Relaxed structures from a DFT study of the reaction N-Ti(NMe2)3* + NH3 → N-Ti(NH2)(NMe2)2* + HNMe2 (co-reactant's ligand exchange; following N-H* + Ti(NMe2)4 → N-Ti(NMe2)3* + HNMe2; the grafted Ti is bonded to one NH of the surface) on β-Si3N4(0001) with 6.0 NH2 and 6.0 NH per nm²

They can include metastable forms and reference structures, such as a clean host or a free molecule. Learned potentials proposed many of the starting structures, and made any amorphous part.

A slab (C6H65N73Si45Ti), relaxed in r2SCAN+rVV10 with the first 60 atoms held:
190
Lattice="13.1581 0 0 -6.5791 11.3953 0 0 0 27.5" pbc="T T F"
H 10.907 0.976 6
H 6.859 1.361 6
H 1.971 1.461 6
H 4.328 4.775 6
H 0.28 5.159 6
H 8.55 5.26 6
H -2.251 8.573 6
H 6.859 8.958 6
H 1.971 9.058 6
H 4.546 1.866 6.36
H -0.657 2.727 6.36
H 9.268 3.005 6.359
H -2.033 5.664 6.36
H 5.922 6.525 6.36
H 2.69 6.803 6.359
H 4.546 9.463 6.36
H -0.657 10.323 6.36
H -3.89 10.602 6.359
N 8.772 0 7.197
Si 10.487 0.212 7.197
Si 7.731 1.378 7.197
Si 1.52 2.207 7.197
N -0.203 2.392 7.197
N 4.609 2.426 7.197
N 8.752 2.779 7.197
N 2.193 3.798 7.197
Si 3.908 4.011 7.197
Si 1.152 5.177 7.197
Si 8.099 6.006 7.197
N -1.97 6.225 7.197
N 6.376 6.19 7.197
N 2.173 6.577 7.197
N -4.386 7.597 7.197
Si -2.672 7.809 7.197
Si 7.731 8.975 7.197
Si 1.52 9.804 7.197
N -0.203 9.989 7.197
N 4.609 10.023 7.197
N -4.406 10.375 7.197
N 4.386 0 8.649
N 10.985 1.02 8.649
N 1.97 1.372 8.649
N 6.782 1.406 8.649
Si 5.059 1.591 8.649
Si -1.152 2.42 8.649
Si 9.251 3.586 8.649
N -2.193 3.798 8.649
N 4.406 4.818 8.649
N 0.203 5.205 8.649
N 8.549 5.171 8.649
Si -1.52 5.39 8.649
Si 5.427 6.218 8.649
Si 2.672 7.384 8.649
N 4.386 7.597 8.649
N -2.173 8.617 8.649
N 1.97 8.969 8.649
N 6.782 9.003 8.649
Si 5.059 9.188 8.649
Si -1.152 10.017 8.649
Si -3.908 11.183 8.649
Si 10.488 0.196 10.097
Si 7.739 1.388 10.1
Si 1.509 2.213 10.098
N -0.215 2.394 10.091
N 4.612 2.412 10.093
N 8.761 2.791 10.093
N 2.193 3.803 10.131
Si 3.914 3.999 10.101
Si 1.159 5.194 10.104
Si 8.085 6.008 10.101
N -1.959 6.21 10.096
N 6.359 6.192 10.096
N 2.179 6.596 10.099
N -4.383 7.598 10.132
Si -2.661 7.797 10.105
Si 7.736 8.984 10.101
Si 1.505 9.8 10.115
N -0.221 9.987 10.096
N 4.616 10.007 10.097
N -4.401 10.387 10.093
N 2.191 11.392 10.124
N 10.986 1.002 11.543
Si -1.167 2.401 11.543
Si -3.913 11.202 11.546
N 4.383 -0.001 11.648
N 1.958 1.382 11.551
N 6.794 1.426 11.551
Si 5.077 1.586 11.551
Si 9.247 3.603 11.553
N -2.19 3.794 11.647
N 4.412 4.797 11.557
N 0.22 5.218 11.563
N 8.533 5.177 11.554
Si -1.501 5.38 11.555
Si 5.412 6.206 11.557
Si 2.659 7.408 11.565
N -2.156 8.591 11.565
N 1.94 8.976 11.582
N 6.792 9.012 11.556
Si 5.07 9.184 11.563
Si -1.16 10.006 11.559
N 4.382 7.596 11.656
N -0.154 2.395 12.921
N 4.569 2.447 12.936
N 8.751 2.74 12.938
N -2.027 6.232 12.942
N 6.419 6.211 12.939
N 2.178 6.512 12.942
N -0.164 10.056 12.949
N 4.56 10.055 12.945
N -4.424 10.326 12.924
Si 10.469 0.235 13.008
Si 7.729 1.375 13.012
Si 1.541 2.202 13.016
Si 3.905 4.018 13.02
Si 1.154 5.149 13.029
Si 8.112 6.002 13.019
Si -2.685 7.81 13.027
Si 7.721 8.951 13.016
Si 1.54 9.813 13.076
N 8.769 0.015 13.153
N 2.2 3.786 13.188
N 8.77 7.592 13.181
H 4.189 1.812 13.635
H 9.507 2.684 13.621
H -2.518 5.606 13.583
H 2.934 6.473 13.625
H 6.073 6.877 13.628
H 4.151 9.435 13.644
H -0.456 10.823 13.56
H -0.58 2.944 13.658
H -3.726 10.406 13.653
H -1.351 9.194 14.342
N 10.885 1.149 14.416
N 6.742 1.298 14.429
N 2.064 1.367 14.44
N 4.348 4.91 14.427
N 8.69 5.18 14.425
H -0.686 5.617 14.435
H 1.716 8.017 14.371
N 6.734 8.89 14.426
N 0.229 5.188 14.489
N -2.158 8.593 14.471
N 1.981 8.995 14.516
H 1.65 0.465 14.63
H 11.872 1.233 14.614
H 6.103 2.058 14.609
H 8.383 4.232 14.586
H 5.325 5.106 14.582
H 6.062 9.627 14.576
H 0.228 4.369 15.079
H -2.847 9.008 15.08
H 10.405 0.735 15.212
H 7.249 1.028 15.264
H 2.094 1.937 15.273
H 3.881 4.629 15.277
H 8.685 5.729 15.272
H 7.188 8.615 15.285
H -0.729 10.529 15.819
H 0.444 6.769 15.887
H -0.634 7.97 15.886
H 2.552 6.399 16.092
N 0.221 7.654 16.349
H 4.806 9.251 16.345
H 5.33 10.948 16.295
Ti 1.923 9.263 16.481
C 4.702 10.22 16.834
C -0.727 10.595 16.908
N 3.312 10.625 16.87
H 3.951 6.183 17.141
C 2.906 6.53 17.115
H 5.569 0.232 17.165
H 10.414 1.263 17.191
H -0.017 7.442 17.313
H -1.526 9.939 17.297
N 0.563 10.253 17.447
N 2.814 7.907 17.537
C 9.76 0.473 17.597
H 8.732 0.832 17.561
H 2.325 5.853 17.767
H 5.13 10.134 17.846
H 10.048 0.363 18.658
H 4.492 7.747 18.81
C 3.446 8.095 18.819
C 0.595 10.436 18.877
H 3.447 9.147 19.102
H 6.942 0.081 19.158
H 1.577 10.194 19.284
H -0.147 9.797 19.386
H 2.929 7.531 19.612

A slab (C6H65N73Si45Ti), relaxed in r2SCAN+rVV10 with the first 60 atoms held:
190
Lattice="13.1581 0 0 -6.5791 11.3953 0 0 0 27.5" pbc="T T F"
H 10.907 0.976 6
H 6.859 1.361 6
H 1.971 1.461 6
H 4.328 4.775 6
H 0.28 5.159 6
H 8.55 5.26 6
H -2.251 8.573 6
H 6.859 8.958 6
H 1.971 9.058 6
H 4.546 1.866 6.36
H -0.657 2.727 6.36
H 9.268 3.005 6.359
H -2.033 5.664 6.36
H 5.922 6.525 6.36
H 2.69 6.803 6.359
H 4.546 9.463 6.36
H -0.657 10.323 6.36
H -3.89 10.602 6.359
N 8.772 0 7.197
Si 10.487 0.212 7.197
Si 7.731 1.378 7.197
Si 1.52 2.207 7.197
N -0.203 2.392 7.197
N 4.609 2.426 7.197
N 8.752 2.779 7.197
N 2.193 3.798 7.197
Si 3.908 4.011 7.197
Si 1.152 5.177 7.197
Si 8.099 6.006 7.197
N -1.97 6.225 7.197
N 6.376 6.19 7.197
N 2.173 6.577 7.197
N -4.386 7.597 7.197
Si -2.672 7.809 7.197
Si 7.731 8.975 7.197
Si 1.52 9.804 7.197
N -0.203 9.989 7.197
N 4.609 10.023 7.197
N -4.406 10.375 7.197
N 4.386 0 8.649
N 10.985 1.02 8.649
N 1.97 1.372 8.649
N 6.782 1.406 8.649
Si 5.059 1.591 8.649
Si -1.152 2.42 8.649
Si 9.251 3.586 8.649
N -2.193 3.798 8.649
N 4.406 4.818 8.649
N 0.203 5.205 8.649
N 8.549 5.171 8.649
Si -1.52 5.39 8.649
Si 5.427 6.218 8.649
Si 2.672 7.384 8.649
N 4.386 7.597 8.649
N -2.173 8.617 8.649
N 1.97 8.969 8.649
N 6.782 9.003 8.649
Si 5.059 9.188 8.649
Si -1.152 10.017 8.649
Si -3.908 11.183 8.649
Si 10.492 0.2 10.102
Si 7.739 1.39 10.102
Si 1.506 2.209 10.102
N -0.218 2.392 10.095
N 4.615 2.414 10.092
N 8.763 2.791 10.094
N 2.193 3.8 10.132
Si 3.914 3.998 10.101
Si 1.16 5.192 10.103
Si 8.085 6.006 10.101
N -1.961 6.211 10.094
N 6.36 6.19 10.096
N 2.181 6.595 10.1
N -4.387 7.597 10.129
Si -2.666 7.796 10.099
Si 7.736 8.987 10.101
Si 1.506 9.802 10.111
N -0.218 9.988 10.091
N 4.614 10.007 10.097
N -4.403 10.39 10.094
N 2.193 11.394 10.131
N -2.167 8.598 11.55
Si -1.17 10.009 11.544
N 4.38 0.002 11.635
N 10.993 0.999 11.556
N 1.948 1.378 11.559
N 6.795 1.429 11.554
Si 5.076 1.585 11.551
Si -1.161 2.405 11.557
Si 9.251 3.601 11.554
N -2.189 3.797 11.646
N 4.413 4.798 11.557
N 0.22 5.223 11.561
N 8.534 5.173 11.554
Si -1.501 5.383 11.554
Si 5.416 6.205 11.557
Si 2.663 7.406 11.565
N 1.942 8.975 11.578
N 6.792 9.018 11.556
Si 5.071 9.182 11.559
Si -3.916 11.2 11.555
N 4.384 7.595 11.656
N -0.157 2.421 12.941
N 4.559 2.441 12.933
N 8.759 2.733 12.938
N -2.022 6.245 12.933
N 6.425 6.218 12.937
N -0.173 10.05 12.92
N 4.55 10.046 12.942
N -4.402 10.321 12.938
Si 10.47 0.231 13.02
Si 7.726 1.374 13.017
Si 1.537 2.208 13.024
Si 3.904 4.014 13.015
Si 1.149 5.158 13.023
Si 8.12 6.007 13.015
N 2.186 6.52 12.953
Si -2.681 7.823 13.012
Si 7.728 8.957 13.013
Si 1.515 9.821 13.049
N 8.767 0.008 13.173
N 2.198 3.797 13.192
N -4.385 7.595 13.169
H 4.146 1.808 13.617
H 9.512 2.677 13.624
H -0.506 3.086 13.63
H -2.456 5.61 13.602
H 2.956 6.448 13.617
H 6.089 6.896 13.62
H 4.175 9.417 13.648
H -3.641 10.266 13.616
H -0.519 10.73 13.594
N 10.898 1.123 14.434
N 6.736 1.312 14.429
N 2.099 1.374 14.431
N 4.379 4.903 14.42
N 0.136 5.104 14.425
N 8.682 5.189 14.438
H 1.664 7.999 14.397
N -2.23 8.716 14.413
N 6.727 8.89 14.424
H 5.367 5.095 14.512
H -0.52 5.867 14.518
H -1.241 8.909 14.503
N 1.87 8.995 14.522
H 1.79 0.421 14.56
H 11.88 1.313 14.575
H 6.073 2.057 14.584
H 8.368 4.237 14.57
H 6.093 9.666 14.55
H 10.481 0.689 15.252
H 7.225 1.054 15.276
H 2.025 1.907 15.287
H 3.996 4.536 15.281
H 0.632 4.939 15.291
H 8.563 5.738 15.281
H -2.604 8.34 15.277
H 7.245 8.708 15.274
H -1.162 10.713 15.665
H 3.569 7.235 15.918
H -2.397 5.856 16.014
H 4.718 9.1 16.334
H 2.59 5.859 16.404
Ti 1.829 9.419 16.404
H 5.392 10.723 16.508
H -1.289 6.891 16.605
C -1.035 10.716 16.742
N -2.227 6.532 16.755
C 3.02 6.808 16.76
C 4.657 10.016 16.925
N 3.32 10.569 16.895
H 5.389 0.352 17.094
N 0.273 10.237 17.126
N 1.975 7.693 17.225
H -1.826 10.095 17.186
H 10.564 1.134 17.323
H 8.839 0.849 17.587
H -2.192 6.004 17.62
H 3.745 6.568 17.553
C 9.826 0.393 17.671
H 0.777 6.108 17.919
H 4.983 9.777 17.951
C 1.185 7.073 18.261
H 0.344 7.706 18.546
C 0.47 10.35 18.563
H 10.037 0.22 18.74
H 7.005 0.002 18.891
H 1.445 9.951 18.865
H -0.301 9.795 19.115
H 1.779 6.864 19.164

A slab (C6H65N73Si45Ti), relaxed in r2SCAN+rVV10 with the first 60 atoms held:
190
Lattice="13.1581 0 0 -6.5791 11.3953 0 0 0 27.5" pbc="T T F"
H 10.907 0.976 6
H 6.859 1.361 6
H 1.971 1.461 6
H 4.328 4.775 6
H 0.28 5.159 6
H 8.55 5.26 6
H -2.251 8.573 6
H 6.859 8.958 6
H 1.971 9.058 6
H 4.546 1.866 6.36
H -0.657 2.727 6.36
H 9.268 3.005 6.359
H -2.033 5.664 6.36
H 5.922 6.525 6.36
H 2.69 6.803 6.359
H 4.546 9.463 6.36
H -0.657 10.323 6.36
H -3.89 10.602 6.359
N 8.772 0 7.197
Si 10.487 0.212 7.197
Si 7.731 1.378 7.197
Si 1.52 2.207 7.197
N -0.203 2.392 7.197
N 4.609 2.426 7.197
N 8.752 2.779 7.197
N 2.193 3.798 7.197
Si 3.908 4.011 7.197
Si 1.152 5.177 7.197
Si 8.099 6.006 7.197
N -1.97 6.225 7.197
N 6.376 6.19 7.197
N 2.173 6.577 7.197
N -4.386 7.597 7.197
Si -2.672 7.809 7.197
Si 7.731 8.975 7.197
Si 1.52 9.804 7.197
N -0.203 9.989 7.197
N 4.609 10.023 7.197
N -4.406 10.375 7.197
N 4.386 0 8.649
N 10.985 1.02 8.649
N 1.97 1.372 8.649
N 6.782 1.406 8.649
Si 5.059 1.591 8.649
Si -1.152 2.42 8.649
Si 9.251 3.586 8.649
N -2.193 3.798 8.649
N 4.406 4.818 8.649
N 0.203 5.205 8.649
N 8.549 5.171 8.649
Si -1.52 5.39 8.649
Si 5.427 6.218 8.649
Si 2.672 7.384 8.649
N 4.386 7.597 8.649
N -2.173 8.617 8.649
N 1.97 8.969 8.649
N 6.782 9.003 8.649
Si 5.059 9.188 8.649
Si -1.152 10.017 8.649
Si -3.908 11.183 8.649
Si 10.488 0.196 10.097
Si 7.739 1.388 10.1
Si 1.509 2.213 10.098
N -0.216 2.393 10.092
N 4.613 2.412 10.093
N 8.761 2.791 10.093
N 2.193 3.803 10.13
Si 3.913 3.999 10.101
Si 1.159 5.194 10.104
Si 8.085 6.008 10.101
N -1.959 6.21 10.096
N 6.359 6.192 10.096
N 2.179 6.596 10.099
N -4.383 7.598 10.132
Si -2.66 7.797 10.105
Si 7.736 8.984 10.101
Si 1.505 9.8 10.115
N -0.221 9.987 10.096
N 4.615 10.007 10.097
N -4.4 10.387 10.093
N 2.191 11.392 10.124
N 10.986 1.002 11.543
Si -1.167 2.401 11.544
Si -3.913 11.202 11.546
N 4.383 0 11.648
N 1.958 1.382 11.551
N 6.794 1.426 11.551
Si 5.077 1.587 11.551
Si 9.247 3.603 11.553
N -2.19 3.794 11.648
N 4.412 4.797 11.556
N 0.22 5.218 11.563
N 8.533 5.176 11.554
Si -1.5 5.38 11.555
Si 5.412 6.206 11.557
Si 2.659 7.408 11.565
N -2.156 8.591 11.564
N 1.939 8.976 11.583
N 6.792 9.012 11.555
Si 5.07 9.184 11.563
Si -1.16 10.006 11.559
N 4.382 7.596 11.656
N -0.154 2.395 12.923
N 4.568 2.447 12.936
N 8.751 2.739 12.937
N -2.027 6.232 12.942
N 6.42 6.211 12.939
N 2.178 6.513 12.942
N -0.165 10.056 12.949
N 4.56 10.055 12.946
N -4.423 10.327 12.924
Si 10.468 0.234 13.008
Si 7.729 1.375 13.012
Si 1.541 2.202 13.016
Si 3.905 4.019 13.02
Si 1.154 5.15 13.029
Si 8.112 6.002 13.018
Si -2.685 7.81 13.026
Si 7.722 8.952 13.015
Si 1.539 9.813 13.076
N 8.769 0.014 13.153
N 2.2 3.786 13.188
N 8.771 7.593 13.18
H 4.188 1.813 13.634
H 9.507 2.683 13.621
H -2.518 5.606 13.583
H 2.934 6.474 13.626
H 6.074 6.878 13.627
H 4.151 9.434 13.645
H -0.456 10.823 13.559
H -0.579 2.947 13.658
H -3.724 10.405 13.653
H -1.352 9.195 14.343
N 10.883 1.148 14.416
N 6.742 1.298 14.428
N 2.066 1.368 14.44
N 4.347 4.912 14.426
N 8.69 5.181 14.424
H -0.687 5.617 14.435
H 1.713 8.016 14.372
N 6.736 8.889 14.425
N 0.23 5.19 14.489
N -2.16 8.594 14.47
N 1.978 8.994 14.517
H 1.652 0.467 14.632
H 11.869 1.233 14.614
H 6.104 2.059 14.608
H 8.384 4.233 14.585
H 5.324 5.111 14.581
H 6.062 9.624 14.578
H 0.231 4.374 15.082
H -2.848 9.008 15.08
H 10.401 0.736 15.212
H 7.247 1.027 15.263
H 2.098 1.939 15.272
H 3.879 4.637 15.277
H 8.684 5.73 15.272
H 7.194 8.614 15.282
H -0.751 10.539 15.801
H 0.438 6.774 15.882
H -0.65 7.966 15.891
H 2.541 6.412 16.096
N 0.21 7.655 16.349
H 5.313 10.941 16.291
H 4.788 9.245 16.362
Ti 1.906 9.268 16.481
C 4.685 10.22 16.84
C -0.751 10.603 16.889
N 3.296 10.627 16.874
H 5.538 0.238 17.149
H 3.954 6.214 17.132
C 2.902 6.543 17.117
H 10.399 1.266 17.184
H -0.02 7.438 17.313
H -1.547 9.941 17.275
N 0.54 10.267 17.43
N 2.79 7.916 17.548
C 9.746 0.479 17.594
H 8.718 0.837 17.559
H 2.339 5.852 17.769
H 5.115 10.146 17.853
H 10.037 0.373 18.656
H 4.466 7.766 18.826
C 3.417 8.103 18.833
C 0.567 10.45 18.861
H 6.912 0.094 19.143
H 3.406 9.154 19.122
H 1.549 10.209 19.268
H -0.174 9.809 19.367
H 2.904 7.528 19.622

A slab (C6H62N72Si45Ti), relaxed in r2SCAN+rVV10 with the first 60 atoms held:
186
Lattice="13.1581 0 0 -6.5791 11.3953 0 0 0 27.5" pbc="T T F"
H 10.907 0.976 6
H 6.859 1.361 6
H 1.971 1.461 6
H 4.328 4.775 6
H 0.28 5.159 6
H 8.55 5.26 6
H -2.251 8.573 6
H 6.859 8.958 6
H 1.971 9.058 6
H 4.546 1.866 6.36
H -0.657 2.727 6.36
H 9.268 3.005 6.359
H -2.033 5.664 6.36
H 5.922 6.525 6.36
H 2.69 6.803 6.359
H 4.546 9.463 6.36
H -0.657 10.323 6.36
H -3.89 10.602 6.359
N 8.772 0 7.197
Si 10.487 0.212 7.197
Si 7.731 1.378 7.197
Si 1.52 2.207 7.197
N -0.203 2.392 7.197
N 4.609 2.426 7.197
N 8.752 2.779 7.197
N 2.193 3.798 7.197
Si 3.908 4.011 7.197
Si 1.152 5.177 7.197
Si 8.099 6.006 7.197
N -1.97 6.225 7.197
N 6.376 6.19 7.197
N 2.173 6.577 7.197
N -4.386 7.597 7.197
Si -2.672 7.809 7.197
Si 7.731 8.975 7.197
Si 1.52 9.804 7.197
N -0.203 9.989 7.197
N 4.609 10.023 7.197
N -4.406 10.375 7.197
N 4.386 0 8.649
N 10.985 1.02 8.649
N 1.97 1.372 8.649
N 6.782 1.406 8.649
Si 5.059 1.591 8.649
Si -1.152 2.42 8.649
Si 9.251 3.586 8.649
N -2.193 3.798 8.649
N 4.406 4.818 8.649
N 0.203 5.205 8.649
N 8.549 5.171 8.649
Si -1.52 5.39 8.649
Si 5.427 6.218 8.649
Si 2.672 7.384 8.649
N 4.386 7.597 8.649
N -2.173 8.617 8.649
N 1.97 8.969 8.649
N 6.782 9.003 8.649
Si 5.059 9.188 8.649
Si -1.152 10.017 8.649
Si -3.908 11.183 8.649
Si 10.494 0.2 10.105
Si 7.74 1.389 10.101
Si 1.504 2.209 10.101
N -0.221 2.392 10.094
N 4.617 2.414 10.091
N 8.762 2.791 10.095
N 2.192 3.8 10.132
Si 3.914 3.998 10.1
Si 1.158 5.192 10.103
Si 8.085 6.005 10.103
N -1.964 6.21 10.095
N 6.36 6.19 10.095
N 2.18 6.594 10.097
N 8.771 7.596 10.132
Si -2.666 7.797 10.1
Si 7.737 8.987 10.101
Si 1.507 9.801 10.115
N -0.217 9.987 10.091
N 4.616 10.008 10.097
N -4.401 10.388 10.092
N 2.195 11.393 10.137
Si 5.08 1.583 11.548
Si -1.163 10.008 11.549
Si -3.909 11.202 11.547
N 4.386 0.001 11.631
N 10.996 0.994 11.564
N 1.948 1.376 11.553
N 6.799 1.423 11.553
Si -1.165 2.408 11.555
Si 9.243 3.598 11.561
N 10.963 3.798 11.65
N 4.415 4.796 11.555
N 0.216 5.225 11.559
N 8.526 5.172 11.56
Si -1.506 5.385 11.557
Si 5.415 6.204 11.554
Si 2.663 7.407 11.56
N 4.384 7.592 11.647
N -2.167 8.599 11.551
N 1.94 8.974 11.582
N 6.792 9.021 11.557
Si 5.071 9.178 11.557
N -0.15 2.445 12.929
N 4.55 2.439 12.924
N 8.755 2.716 12.943
N 6.419 6.223 12.939
N -2.024 6.251 12.938
N 2.196 6.509 12.941
N -0.17 10.043 12.929
N 4.541 10.028 12.942
N -4.39 10.324 12.928
Si 10.475 0.217 13.028
Si 7.718 1.356 13.024
Si 1.54 2.21 13.016
Si 3.901 4.012 13.011
Si 1.149 5.157 13.018
Si 8.114 6.01 13.021
Si -2.685 7.827 13.011
Si 7.732 8.97 13.011
Si 1.518 9.801 13.073
N 2.197 3.797 13.185
N 8.769 7.599 13.181
N 2.193 11.393 13.211
H 4.138 1.805 13.608
H 9.506 2.677 13.631
H -0.48 3.135 13.605
H -2.448 5.619 13.617
H 2.974 6.426 13.595
H 6.077 6.899 13.621
H 4.151 9.394 13.638
H -3.631 10.273 13.608
H -0.522 10.717 13.608
H 1.716 7.949 14.316
N 11.003 1.11 14.411
N 6.682 1.291 14.397
N 2.09 1.371 14.424
H 11.982 1.367 14.388
N 4.357 4.894 14.425
N 0.143 5.103 14.423
N 8.672 5.179 14.429
N -2.241 8.741 14.408
N 6.748 8.939 14.432
H 1.788 0.415 14.542
H 6.012 2.032 14.535
H 5.34 5.096 14.547
H -0.529 5.853 14.515
H -1.256 8.947 14.507
N 1.9 8.941 14.51
H 6.086 9.696 14.546
H 8.365 4.226 14.565
H 10.772 0.694 15.302
H 7.093 0.974 15.26
H 2.003 1.897 15.282
H 3.943 4.545 15.279
H 0.655 4.969 15.286
H 8.618 5.713 15.285
H -2.631 8.387 15.271
H 7.277 8.788 15.281
H 3.641 6.971 15.801
H 5.263 7.65 15.751
H 9.032 0.514 15.976
C 4.4 7.476 16.405
Ti 2.085 9.045 16.453
H -0.755 6.908 16.553
H -0.585 8.671 16.596
C 8.707 0.526 17.018
N 3.878 8.704 16.966
H 7.947 1.317 17.109
C -0.328 7.747 17.123
H 4.701 6.773 17.199
N 1.104 7.637 17.282
H 5.718 9.692 17.275
N 1.598 10.633 17.402
H 9.556 0.835 17.65
H 1.17 5.552 17.624
C 4.809 9.39 17.82
C 1.494 6.503 18.078
H -0.837 7.779 18.1
H 2.576 6.475 18.197
H 4.351 10.287 18.24
H 5.133 8.751 18.656
C 0.931 10.689 18.685
H 0.08 11.385 18.662
H 0.565 9.703 18.969
H 1.042 6.544 19.08
H 1.613 11.038 19.474

A slab (C6H62N72Si45Ti), relaxed in r2SCAN+rVV10 with the first 60 atoms held:
186
Lattice="13.1581 0 0 -6.5791 11.3953 0 0 0 27.5" pbc="T T F"
H 10.907 0.976 6
H 6.859 1.361 6
H 1.971 1.461 6
H 4.328 4.775 6
H 0.28 5.159 6
H 8.55 5.26 6
H -2.251 8.573 6
H 6.859 8.958 6
H 1.971 9.058 6
H 4.546 1.866 6.36
H -0.657 2.727 6.36
H 9.268 3.005 6.359
H -2.033 5.664 6.36
H 5.922 6.525 6.36
H 2.69 6.803 6.359
H 4.546 9.463 6.36
H -0.657 10.323 6.36
H -3.89 10.602 6.359
N 8.772 0 7.197
Si 10.487 0.212 7.197
Si 7.731 1.378 7.197
Si 1.52 2.207 7.197
N -0.203 2.392 7.197
N 4.609 2.426 7.197
N 8.752 2.779 7.197
N 2.193 3.798 7.197
Si 3.908 4.011 7.197
Si 1.152 5.177 7.197
Si 8.099 6.006 7.197
N -1.97 6.225 7.197
N 6.376 6.19 7.197
N 2.173 6.577 7.197
N -4.386 7.597 7.197
Si -2.672 7.809 7.197
Si 7.731 8.975 7.197
Si 1.52 9.804 7.197
N -0.203 9.989 7.197
N 4.609 10.023 7.197
N -4.406 10.375 7.197
N 4.386 0 8.649
N 10.985 1.02 8.649
N 1.97 1.372 8.649
N 6.782 1.406 8.649
Si 5.059 1.591 8.649
Si -1.152 2.42 8.649
Si 9.251 3.586 8.649
N -2.193 3.798 8.649
N 4.406 4.818 8.649
N 0.203 5.205 8.649
N 8.549 5.171 8.649
Si -1.52 5.39 8.649
Si 5.427 6.218 8.649
Si 2.672 7.384 8.649
N 4.386 7.597 8.649
N -2.173 8.617 8.649
N 1.97 8.969 8.649
N 6.782 9.003 8.649
Si 5.059 9.188 8.649
Si -1.152 10.017 8.649
Si -3.908 11.183 8.649
Si 10.49 0.199 10.1
Si 7.738 1.389 10.101
Si 1.507 2.208 10.101
N -0.217 2.391 10.093
N 4.615 2.414 10.094
N 8.761 2.791 10.092
N 2.193 3.8 10.132
Si 3.914 3.999 10.102
Si 1.16 5.191 10.101
Si 8.084 6.007 10.102
N -1.963 6.211 10.094
N 6.358 6.192 10.096
N 2.181 6.594 10.1
N -4.387 7.597 10.132
Si -2.665 7.797 10.101
Si 7.737 8.987 10.1
Si 1.507 9.8 10.113
N -0.218 9.986 10.095
N 4.614 10.007 10.097
N -4.399 10.388 10.093
N 2.192 11.393 10.131
N 4.387 -0.001 11.642
N 10.99 1 11.551
N 1.953 1.374 11.554
N 6.793 1.425 11.553
Si 5.075 1.585 11.552
Si -1.162 2.404 11.553
Si 9.249 3.601 11.552
N -2.19 3.795 11.643
N 4.41 4.801 11.559
N 0.217 5.219 11.553
N 8.531 5.174 11.554
Si -1.503 5.381 11.552
Si 5.414 6.209 11.558
Si 2.659 7.403 11.568
N -2.164 8.597 11.555
N 1.942 8.974 11.581
N 6.792 9.018 11.554
Si 5.071 9.185 11.56
Si -1.161 10.005 11.555
Si -3.908 11.198 11.552
N 4.381 7.598 11.66
N -0.158 2.409 12.936
N 4.559 2.445 12.936
N 8.757 2.731 12.934
N -2.021 6.242 12.933
N 6.422 6.224 12.938
N -0.166 10.032 12.94
N 4.554 10.055 12.945
N -4.394 10.317 12.932
Si 10.466 0.238 13.015
Si 7.724 1.373 13.014
Si 1.536 2.2 13.019
Si 3.898 4.017 13.018
Si 1.138 5.146 13.017
Si 8.116 6.004 13.018
N 2.176 6.511 12.954
Si -2.678 7.817 13.015
Si 7.735 8.955 13.006
Si 1.528 9.815 13.062
N 8.766 0.01 13.173
N 2.193 3.79 13.187
N -4.382 7.592 13.177
H 4.147 1.811 13.619
H 9.517 2.671 13.613
H -0.496 3.094 13.612
H -2.448 5.611 13.61
H 2.95 6.428 13.616
H 6.088 6.906 13.618
H 4.154 9.423 13.635
H -3.637 10.27 13.612
H -0.521 10.707 13.615
H 1.79 7.976 14.328
N 10.877 1.157 14.417
N 6.734 1.327 14.431
N 2.096 1.367 14.427
N 4.351 4.916 14.426
N 0.105 5.043 14.397
N 8.672 5.175 14.429
N -2.231 8.709 14.425
N 6.729 8.905 14.411
H 5.333 5.135 14.524
H -0.57 5.78 14.538
N 1.953 8.974 14.508
H 6.085 9.679 14.498
H 1.784 0.415 14.557
H 11.853 1.367 14.57
H 6.073 2.081 14.553
H 8.376 4.217 14.552
H -1.247 8.897 14.559
H 10.434 0.782 15.247
H 7.258 1.157 15.279
H 2.028 1.9 15.283
H 3.975 4.54 15.286
H 0.572 4.791 15.256
H 8.585 5.704 15.286
H -2.658 8.375 15.278
H 7.238 8.758 15.272
H -0.464 10.636 15.804
H 4.931 9.283 16.234
H 1.023 6.882 16.294
H 5.389 10.993 16.258
H 2.325 5.692 16.363
Ti 2.201 9.206 16.422
C 4.836 10.213 16.802
C 1.848 6.515 16.917
C -0.554 10.407 16.864
H -1.477 9.826 17.012
N 3.442 10.553 16.99
N 2.786 7.574 17.208
H 10.316 1.208 17.424
N 0.601 9.693 17.353
H -0.691 11.361 17.399
H 4.445 6.342 17.622
C 9.837 0.309 17.842
H 1.404 6.1 17.836
H 5.345 10.064 17.767
H 8.775 0.515 17.97
C 3.85 7.15 18.077
H 4.522 7.978 18.302
H 10.281 0.147 18.837
C 0.455 9.362 18.756
H -0.435 8.738 18.93
H 3.458 6.763 19.031
H 1.329 8.821 19.122
H 0.336 10.27 19.366
